Relaxed surfaces of CrCAg2O2F6 (P-1)

Miller indices refer to the conventional cell with roughly a = 5.5 Å, b = 5.5 Å, c = 6.8 Å, alpha = 88.2°, beta = 96.6°, gamma = 112.1°. A slab's termination, or an adsorbate's site, needn't be the most stable one. Unless it was free, the lattice is the bulk crystal's, which may come from another functional.

A (1-11) slab (8 Ag, 4 C, 4 Cr, 24 F and 8 O atoms, net moment 8 μB), relaxed in r2SCAN:
48
Lattice="6.2909 0 0 2.5183 8.5119 0 0 0 27.4699" pbc="T T F"
F 4.218 5.933 7.181
F 6.569 4.754 7.733
F 6.316 7.316 8.006
O 3.077 1.898 8.175
Cr 5.345 5.823 8.528
C 4.081 1.516 8.61
Ag 2.2 4.309 8.85
Ag 8.354 7.145 8.9
O 5.097 1.139 9.034
F 4.459 4.292 9.172
F 4.162 6.855 9.529
F 6.415 5.787 10.045
F 0.947 2.975 10.524
F 3.32 2.1 11.17
F 2.767 4.616 11.387
Ag 5.079 4.464 11.6
O 2.306 7.716 11.605
Cr 1.986 3.052 12.007
C 3.278 7.289 12.085
Ag 5.188 1.678 12.387
F 1.194 1.487 12.639
O 4.244 6.859 12.558
F 6.946 4 12.838
F 3.027 3.084 13.492
F 3.896 0.261 13.977
F 2.495 7.857 14.631
F 5.728 1.858 14.831
O 5.197 4.998 14.911
Ag 1.735 1.668 15.083
C 6.164 4.568 15.385
Cr 4.936 0.293 15.463
O 7.135 4.141 15.865
Ag 4.362 7.393 15.87
F 6.674 7.241 16.083
F 3.603 1.246 16.3
F 5.976 0.371 16.946
F 3.026 6.07 17.425
F 5.279 5.002 17.941
F 4.982 7.566 18.297
O 1.826 2.206 18.436
Ag 7.379 4.712 18.57
Ag 7.241 7.548 18.62
C 2.842 1.829 18.86
Cr 4.097 6.034 18.942
O 3.846 1.447 19.295
F 3.125 4.541 19.464
F 2.873 7.103 19.737
F 5.223 5.924 20.289
